Relaxed structures from a DFT study of Sb on Sn's site in free-standing monolayer SnSe (puckered)

They can include metastable forms and reference structures, such as a clean host or a free molecule. Learned potentials proposed many of the starting structures, and made any amorphous part.

A slab (SbSe50Sn49, charge -2, net moment 1 μB), relaxed in HSE06:
100
Lattice="20.9809 0 0 0 22.5508 0 0 0 19" pbc="T T F"
Sn 16.765 13.578 7.442
Sn 20.932 9.07 7.548
Sn 8.39 13.593 7.537
Sn 12.586 13.592 7.464
Sn 20.973 13.593 7.522
Sn 12.594 18.02 7.472
Sn 16.798 18.084 7.525
Sn 4.125 4.253 7.619
Sn 12.578 9.016 7.587
Sn 16.78 9.016 7.556
Sn 8.378 9.051 7.645
Se 14.697 11.686 7.625
Sn 4.193 13.614 7.576
Se 14.713 16.123 7.58
Se 10.507 16.155 7.627
Sn 8.387 18.131 7.607
Sn 0.013 18.16 7.644
Sn 12.594 0.038 7.692
Sn 16.806 0.063 7.698
Sn 4.173 9.073 7.667
Se 2.104 11.725 7.729
Se 10.452 11.686 7.686
Se 18.894 11.709 7.667
Se 18.922 16.244 7.672
Sn 4.202 18.177 7.711
Sn 12.516 4.524 7.775
Sn 16.856 4.515 7.752
Se 14.672 7.137 7.82
Se 18.874 7.165 7.822
Se 6.276 11.721 7.751
Se 2.097 16.26 7.774
Se 6.271 16.251 7.758
Se 10.557 20.651 7.78
Se 14.695 20.749 7.778
Se 18.872 20.735 7.827
Sn 8.412 22.501 7.806
Sn 0.054 0.104 7.901
Se 14.678 2.697 7.908
Sn 0.212 4.389 7.867
Se 10.469 7.166 7.886
Se 2.045 7.262 7.874
Se 18.96 2.644 8.013
Se 10.398 2.676 8.049
Sn 8.238 4.483 7.965
Se 6.281 7.217 7.985
Se 6.332 20.638 7.973
Se 2.121 20.74 8.013
Sn 4.202 0.098 8.087
Se 2.214 2.615 8.539
Se 6.183 2.648 8.482
Se 12.602 13.922 10.1
Se 16.798 13.954 10.09
Se 12.662 18.298 10.118
Se 4.131 5.369 10.153
Se 12.607 9.534 10.212
Se 16.76 9.516 10.182
Se 20.935 9.542 10.196
Se 4.188 13.987 10.234
Se 8.396 13.985 10.186
Se 20.96 13.973 10.175
Se 8.525 18.297 10.246
Se 16.744 18.335 10.166
Se 8.394 9.522 10.289
Se 4.171 9.564 10.301
Sn 14.688 11.434 10.304
Sn 18.815 11.413 10.337
Sn 10.489 15.908 10.312
Sn 14.68 15.889 10.265
Sn 18.846 15.853 10.333
Se 20.928 18.431 10.311
Se 12.628 0.374 10.364
Se 16.744 0.39 10.371
Se 12.594 4.965 10.416
Se 16.779 4.957 10.388
Sn 2.052 11.417 10.398
Sn 6.286 11.422 10.418
Sn 10.554 11.443 10.352
Sn 2.075 15.855 10.42
Sn 6.313 15.877 10.411
Se 4.179 18.401 10.387
Sn 14.693 20.169 10.412
Se 8.586 0.066 10.452
Se 20.836 0.171 10.546
Se 20.944 5.063 10.453
Sn 14.7 6.829 10.495
Sn 18.867 6.872 10.503
Sn 10.449 20.309 10.464
Sn 18.957 20.462 10.508
Sn 14.682 2.288 10.555
Se 8.415 5.088 10.568
Sn 10.54 6.891 10.566
Sn 1.919 7.043 10.559
Sn 10.456 2.09 10.672
Sn 18.921 2.146 10.663
Sn 6.456 7.066 10.652
Sn 2.07 20.274 10.652
Sn 6.244 20.372 10.665
Se 4.352 22.48 10.75
Sn 5.932 2.148 11.164
Sb 3.32 3.354 11.558

A slab (SbSe50Sn49, charge -1), relaxed in HSE06:
100
Lattice="20.9809 0 0 0 22.5508 0 0 0 19" pbc="T T F"
Sn 8.395 13.549 7.73
Sn 12.543 13.548 7.707
Sn 8.4 18.023 7.718
Sn 16.708 9.088 7.837
Sn 0 13.577 7.801
Sn 4.207 13.559 7.779
Sn 16.759 13.568 7.768
Se 10.511 16.13 7.845
Sn 4.225 18.067 7.786
Sn 12.586 18.064 7.758
Sn 16.777 18.089 7.824
Sn 8.407 0.042 7.938
Sn 4.209 9.044 7.923
Sn 8.383 8.987 7.888
Sn 12.568 9.001 7.865
Sn 20.959 9.098 7.939
Se 10.485 11.637 7.925
Se 14.667 11.693 7.945
Se 6.318 16.131 7.879
Se 14.701 16.201 7.917
Sn 0.013 18.103 7.877
Sn 12.6 0.074 7.951
Sn 20.95 4.6 8.015
Se 2.091 11.689 8.008
Se 6.276 11.654 7.969
Se 18.879 11.7 7.989
Se 2.1 16.199 7.963
Se 18.873 16.211 7.982
Se 6.35 20.664 8.01
Se 10.504 20.75 8.025
Sn 4.241 22.519 8.024
Sn 16.798 0.079 8.109
Sn 8.349 4.522 8.066
Sn 12.638 4.523 8.053
Se 10.474 7.115 8.138
Se 14.683 7.144 8.143
Se 2.138 20.613 8.124
Se 14.691 20.744 8.056
Sn 0.025 22.501 8.09
Se 10.49 2.678 8.203
Sn 16.877 4.526 8.191
Se 6.259 7.119 8.192
Se 2.089 7.215 8.236
Se 18.82 7.278 8.163
Se 18.895 20.686 8.154
Se 6.219 2.675 8.314
Se 14.758 2.667 8.304
Sn 4.136 4.537 8.256
Se 1.942 2.715 8.655
Se 19.03 2.723 8.671
Se 8.409 13.931 10.371
Se 12.571 13.947 10.356
Se 4.211 13.96 10.428
Se 16.758 13.956 10.424
Se 4.296 18.316 10.433
Se 8.445 18.316 10.364
Se 12.571 18.357 10.403
Se 8.396 9.497 10.515
Se 12.561 9.497 10.493
Se 16.719 9.565 10.481
Se 20.978 13.969 10.459
Sn 10.472 15.894 10.534
Se -0.002 18.364 10.55
Se 16.73 18.399 10.5
Se 8.422 0.347 10.619
Se 12.567 0.36 10.632
Se 20.867 5.357 10.616
Se 4.203 9.514 10.569
Se 20.96 9.565 10.577
Sn 6.344 11.415 10.643
Sn 10.479 11.391 10.609
Sn 14.606 11.425 10.623
Sn 14.633 15.826 10.585
Sn 18.868 15.834 10.639
Sn 2.119 15.858 10.627
Sn 6.312 15.868 10.564
Se 4.34 0.077 10.67
Se 8.395 4.934 10.715
Se 12.58 4.947 10.698
Sn 2.101 11.425 10.683
Sn 18.831 11.433 10.664
Sn 10.492 20.176 10.665
Sn 6.24 20.33 10.695
Sn 14.743 20.429 10.733
Se 16.692 0.181 10.757
Sn 10.487 2.252 10.848
Se 16.764 5.088 10.794
Sn 10.49 6.806 10.82
Sn 14.639 6.885 10.828
Sn 18.822 20.197 10.795
Sn 2.116 20.284 10.812
Se 0.101 22.456 10.778
Sn 6.244 2.065 10.937
Sn 14.74 2.119 10.945
Se 4.193 5.063 10.862
Sn 6.332 6.855 10.88
Sn 2.22 7.067 10.905
Sn 18.725 7.119 10.85
Sb 1.401 2.152 11.125
Sn 19.561 2.945 11.293

A slab (SbSe50Sn49, charge +1), relaxed in rev-vdW-DF2:
100
Lattice="21.3365 0 0 0 21.9672 0 0 0 19" pbc="T T F"
Sn 4.283 0.063 8.024
Sn 21.32 0.06 8.022
Sn 8.553 0.104 8.103
Sn 12.802 0.086 8.103
Sn 17.051 0.104 8.103
Se 2.131 2.584 8.143
Sn 8.565 4.499 8.079
Sn 12.802 4.488 8.099
Sn 17.039 4.499 8.081
Sn 4.354 4.565 8.061
Sn 21.249 4.573 8.065
Sn 0.01 8.904 8.097
Sn 4.259 8.903 8.094
Sn 8.552 8.894 8.112
Sn 12.801 8.891 8.122
Sn 17.051 8.895 8.115
Sn 4.271 13.271 8.108
Sn 8.528 13.274 8.128
Sn 12.802 13.258 8.131
Sn 17.077 13.273 8.129
Sn 21.333 13.272 8.109
Sn 4.271 17.643 8.09
Sn 21.332 17.642 8.089
Sn 8.547 17.652 8.117
Sn 12.802 17.676 8.136
Sn 17.057 17.652 8.117
Se 14.928 2.549 8.226
Se 6.414 2.571 8.186
Se 10.675 2.55 8.228
Se 19.189 2.574 8.182
Se 6.393 6.944 8.22
Se 19.213 6.942 8.219
Se 2.134 6.961 8.2
Se 10.667 6.957 8.232
Se 14.938 6.958 8.232
Se 2.134 11.335 8.232
Se 6.404 11.342 8.241
Se 19.201 11.342 8.241
Se 2.133 15.729 8.234
Se 6.41 15.725 8.241
Se 19.193 15.724 8.242
Se 2.133 20.123 8.188
Se 6.387 20.149 8.239
Se 10.665 20.122 8.241
Se 14.939 20.123 8.24
Se 19.215 20.147 8.238
Se 10.67 11.335 8.254
Se 14.935 11.333 8.254
Se 10.665 15.74 8.264
Se 14.939 15.741 8.265
Sb 2.132 2.252 10.706
Se 12.801 0.349 10.82
Se 0.075 0.446 10.756
Se 4.191 0.443 10.759
Se 8.528 0.378 10.814
Se 17.076 0.379 10.814
Se 0.014 4.734 10.781
Se 4.256 4.734 10.775
Se 8.526 4.747 10.802
Se 17.078 4.747 10.804
Se 12.802 4.756 10.814
Se 0.005 9.134 10.816
Se 4.262 9.134 10.813
Se 8.522 9.13 10.829
Se 12.801 9.133 10.844
Se 17.082 9.129 10.832
Se 0.002 13.529 10.826
Se 4.265 13.528 10.825
Se 8.536 13.532 10.846
Se 12.802 13.53 10.849
Se 17.068 13.531 10.848
Se -0.002 17.93 10.805
Se 4.27 17.931 10.806
Se 8.515 17.948 10.84
Se 17.088 17.948 10.84
Sn 10.671 2.289 10.947
Sn 14.931 2.29 10.945
Sn 6.442 2.368 10.902
Sn 19.159 2.373 10.897
Sn 2.136 6.694 10.91
Sn 6.408 6.69 10.935
Sn 10.681 6.689 10.947
Sn 14.922 6.69 10.946
Sn 19.197 6.692 10.935
Se 12.802 17.945 10.851
Sn 2.133 19.84 10.909
Sn 6.416 19.837 10.946
Sn 19.188 19.836 10.945
Sn 2.135 11.076 10.951
Sn 6.39 11.071 10.956
Sn 10.659 11.063 10.971
Sn 14.943 11.063 10.97
Sn 19.215 11.072 10.957
Sn 2.134 15.457 10.952
Sn 6.397 15.458 10.958
Sn 10.671 15.454 10.977
Sn 14.933 15.454 10.978
Sn 19.206 15.458 10.959
Sn 10.676 19.881 10.96
Sn 14.928 19.882 10.959

A slab (SbSe50Sn49, net moment 1 μB), relaxed in rev-vdW-DF2:
100
Lattice="21.3365 0 0 0 21.9672 0 0 0 19" pbc="T T F"
Se 2.133 2.515 7.947
Sn 0.059 4.413 7.983
Sn 4.208 4.413 7.983
Sn 0.065 0.141 8.066
Sn 4.203 0.14 8.067
Sn 8.509 0.087 8.129
Sn 12.802 0.08 8.132
Sn 17.095 0.087 8.129
Sn 8.527 4.47 8.092
Sn 12.802 4.476 8.111
Sn 17.078 4.469 8.092
Sn 0.002 8.859 8.092
Sn 4.265 8.86 8.091
Sn 8.517 8.867 8.116
Sn 12.803 8.867 8.126
Sn 17.087 8.867 8.117
Sn 0.001 13.271 8.131
Sn 4.266 13.271 8.131
Sn 8.535 13.273 8.149
Sn 17.069 13.273 8.15
Sn 4.272 17.668 8.142
Sn 21.332 17.668 8.141
Se 6.394 2.525 8.203
Se 10.667 2.545 8.226
Se 14.937 2.545 8.226
Se 19.21 2.524 8.202
Se 2.134 6.926 8.185
Se 6.401 6.938 8.204
Se 10.661 6.936 8.219
Se 14.944 6.935 8.219
Se 19.203 6.938 8.206
Se 2.134 11.339 8.228
Se 6.404 11.339 8.239
Se 19.2 11.339 8.24
Sn 12.802 13.274 8.159
Sn 8.528 17.679 8.157
Sn 12.802 17.684 8.169
Sn 17.076 17.68 8.157
Se 10.679 11.339 8.258
Se 14.925 11.34 8.259
Se 2.134 15.735 8.254
Se 6.406 15.732 8.265
Se 10.657 15.749 8.285
Se 14.946 15.749 8.285
Se 19.197 15.732 8.265
Se 2.134 20.122 8.26
Se 6.366 20.15 8.277
Se 10.664 20.119 8.265
Se 14.939 20.119 8.265
Se 19.238 20.149 8.276
Se 0.05 4.668 10.727
Se 4.217 4.668 10.726
Se 0.106 0.443 10.819
Se 4.162 0.443 10.82
Se 8.516 0.374 10.839
Se 12.802 0.36 10.844
Se 17.088 0.374 10.839
Se 8.51 4.733 10.809
Se 12.802 4.749 10.824
Se 17.095 4.732 10.808
Se 0.007 9.115 10.808
Se 4.261 9.115 10.807
Se 8.518 9.113 10.836
Se 12.802 9.109 10.844
Se 17.086 9.113 10.836
Se 0.003 13.523 10.847
Se 4.264 13.523 10.847
Sn 6.395 2.349 10.922
Sn 10.659 2.288 10.94
Sn 14.945 2.288 10.94
Sn 19.21 2.348 10.921
Sn 2.134 6.621 10.899
Sn 6.353 6.635 10.908
Sn 19.251 6.635 10.909
Sn 10.666 6.674 10.928
Sn 14.939 6.673 10.929
Sn 2.134 11.047 10.938
Sn 6.387 11.05 10.949
Sn 19.217 11.049 10.95
Se 8.535 13.519 10.865
Se 12.802 13.532 10.878
Se 17.069 13.52 10.865
Se -0.001 17.927 10.856
Se 4.268 17.927 10.857
Se 12.802 17.944 10.883
Se 8.512 17.952 10.878
Se 17.092 17.952 10.878
Sn 10.653 11.043 10.963
Sn 14.951 11.043 10.964
Sn 6.396 15.449 10.975
Sn 19.208 15.45 10.975
Sn 2.134 15.457 10.964
Sn 10.67 15.454 10.989
Sn 14.932 15.455 10.989
Sn 6.41 19.847 10.979
Sn 19.194 19.848 10.978
Sn 2.133 19.857 10.977
Sn 10.67 19.884 10.978
Sn 14.934 19.885 10.978
Sb 2.135 2.232 11.053

A slab (SbSe50Sn49, charge -1), relaxed in rev-vdW-DF2:
100
Lattice="21.3365 0 0 0 21.9672 0 0 0 19" pbc="T T F"
Se 2.49 2.178 7.651
Sn 4.307 0.004 7.765
Sn 21.278 0.047 7.869
Sn 4.358 4.421 7.931
Sn 4.273 17.631 8
Sn 21.323 17.641 8.043
Sn 8.522 17.682 8.048
Se 2.071 20.11 8.023
Sn 8.605 21.948 8.02
Sn 12.841 0.112 8.114
Se 6.474 2.536 8.074
Sn 8.571 4.492 8.071
Sn 8.524 8.869 8.149
Sn 4.256 13.246 8.112
Sn 21.329 13.236 8.15
Sn 8.524 13.263 8.115
Se 6.385 15.705 8.148
Sn 12.814 17.594 8.113
Sn 17.066 17.627 8.117
Se 6.633 19.907 8.1
Se 19.186 20.113 8.142
Sn 17.06 0.154 8.153
Se 10.709 2.566 8.195
Sn 12.823 4.509 8.165
Sn 17.105 4.561 8.249
Se 6.387 6.929 8.183
Sn 4.189 8.832 8.175
Sn 12.817 8.905 8.209
Sn 17.078 8.894 8.242
Se 6.406 11.32 8.225
Sn 17.05 13.225 8.19
Sn 12.755 13.288 8.16
Se 10.78 15.637 8.227
Se 2.133 15.71 8.158
Se 19.196 15.699 8.216
Se 10.758 20.079 8.166
Se 14.981 20.155 8.219
Se 14.959 2.567 8.28
Se 10.687 6.95 8.257
Sn 21.295 8.815 8.257
Se 2.129 11.309 8.267
Se 10.648 11.317 8.266
Se 14.939 11.314 8.323
Se 19.215 11.314 8.313
Se 14.982 15.685 8.254
Se 19.196 2.616 8.353
Se 2.09 6.908 8.378
Se 14.937 6.966 8.352
Se 19.167 6.94 8.527
Sn 0.071 4.4 8.632
Sb 1.812 2.524 10.181
Se 4.388 0.162 10.46
Se 0.05 0.433 10.581
Se 8.555 0.314 10.725
Se 4.188 4.633 10.654
Se 0.018 17.943 10.741
Se 4.243 17.961 10.692
Se 12.797 0.336 10.825
Sn 6.326 2.183 10.775
Se 8.509 4.714 10.785
Se 0.028 13.558 10.85
Se 4.277 13.555 10.813
Se 8.505 13.571 10.816
Se 8.619 17.836 10.752
Se 12.847 17.918 10.82
Se 17.116 17.955 10.829
Sn 2.158 19.941 10.754
Sn 19.209 19.859 10.848
Sn 6.322 19.964 10.807
Se 17.074 0.356 10.871
Sn 10.636 2.265 10.897
Se 12.791 4.738 10.883
Sn 6.303 6.575 10.871
Se 8.501 9.1 10.86
Se 12.745 9.149 10.919
Se 4.289 9.158 10.875
Se 17.006 9.24 10.945
Sn 6.386 11.081 10.94
Se 12.813 13.519 10.869
Se 17.095 13.545 10.899
Sn 2.144 15.504 10.88
Sn 6.398 15.521 10.869
Sn 10.607 15.527 10.936
Sn 19.219 15.49 10.932
Sn 10.657 19.807 10.882
Sn 14.927 19.884 10.925
Sn 14.912 2.298 10.985
Sn 19.177 2.295 11.028
Se 17.029 4.729 10.974
Sn 10.613 6.668 10.96
Se 0.026 9.153 10.965
Sn 2.143 11.092 10.983
Sn 10.618 11.062 10.978
Sn 14.859 11.139 11.031
Sn 19.167 11.098 11.026
Sn 14.899 15.433 10.967
Sn 2.09 6.698 11.097
Sn 14.903 6.674 11.05
Sn 19.075 6.822 11.249
Se 21.16 5.005 11.349

A slab (SbSe50Sn49, charge -2, net moment 1 μB), relaxed in rev-vdW-DF2:
100
Lattice="21.3365 0 0 0 21.9672 0 0 0 19" pbc="T T F"
Sn 17.026 13.263 7.636
Sn 4.223 4.307 7.669
Sn 17.076 8.816 7.729
Sn 21.279 8.859 7.696
Se 14.949 11.277 7.744
Sn 4.261 13.283 7.736
Sn 8.549 13.259 7.719
Sn 12.819 13.28 7.653
Sn 21.311 13.278 7.701
Se 10.706 15.671 7.749
Se 14.94 15.712 7.725
Sn 8.535 17.693 7.75
Sn 12.794 17.651 7.7
Sn 17.084 17.708 7.732
Sn 8.529 8.845 7.793
Sn 12.799 8.825 7.765
Sn 4.236 8.852 7.834
Se 2.127 11.344 7.808
Se 6.393 11.326 7.832
Se 10.653 11.29 7.785
Se 19.176 11.346 7.763
Se 2.128 15.734 7.838
Se 6.396 15.726 7.828
Se 19.21 15.761 7.764
Sn -0.001 17.711 7.79
Sn 4.279 17.695 7.835
Sn 8.512 0.05 7.934
Sn 12.79 0.117 7.865
Sn 17.103 0.127 7.869
Sn 12.753 4.453 7.904
Sn 17.124 4.457 7.898
Se 14.929 6.864 7.897
Se 19.218 6.862 7.91
Se 10.674 20.111 7.886
Se 14.939 20.172 7.866
Se 19.237 20.157 7.914
Sn 0.089 0.156 7.995
Se 14.931 2.535 7.969
Se 19.268 2.525 8.043
Sn 0.176 4.37 8.009
Sn 8.404 4.436 8.045
Se 10.65 6.89 7.955
Se 2.058 6.995 7.967
Se 6.44 20.035 8
Se 2.155 20.118 8.021
Sn 4.264 0.135 8.066
Se 10.597 2.538 8.052
Se 6.387 6.936 8.06
Se 6.267 2.549 8.417
Se 2.308 2.507 8.594
Se 4.174 5.186 10.339
Se 12.833 13.484 10.339
Se 17.055 13.54 10.333
Se 12.824 9.174 10.449
Se 17.053 9.157 10.408
Se 21.266 9.231 10.391
Se 4.264 13.532 10.444
Se 8.552 13.522 10.418
Se 21.298 13.537 10.402
Se 8.648 17.761 10.438
Se 12.844 17.846 10.396
Se 17.037 17.859 10.423
Se 4.237 9.226 10.519
Se 8.553 9.185 10.495
Sn 2.087 11.147 10.524
Sn 6.391 11.143 10.546
Sn 14.94 11.128 10.469
Sn 19.126 11.139 10.481
Sn 10.751 11.166 10.498
Sn 2.111 15.476 10.542
Sn 6.423 15.484 10.536
Sn 10.674 15.511 10.475
Sn 14.934 15.538 10.45
Sn 19.161 15.491 10.475
Se 21.302 17.863 10.503
Se 8.62 0.138 10.629
Se 12.806 0.322 10.581
Se 17.073 0.334 10.585
Se 12.809 4.74 10.602
Se 17.061 4.738 10.593
Sn 14.951 6.682 10.618
Sn 19.221 6.69 10.638
Se 4.256 17.817 10.552
Sn 14.94 19.78 10.56
Sn 10.597 19.876 10.611
Sn 19.307 19.981 10.638
Se 21.29 0.207 10.686
Sn 10.62 2.168 10.742
Sn 19.289 2.208 10.749
Sn 14.943 2.288 10.671
Se 8.546 4.825 10.722
Se 21.321 4.807 10.666
Sn 10.685 6.705 10.68
Sn 1.967 6.874 10.712
Sn 2.119 19.794 10.719
Sn 6.379 19.828 10.734
Sn 6.57 6.879 10.774
Se 4.394 21.861 10.78
Sn 6.004 2.178 11.16
Sb 3.191 2.967 11.364
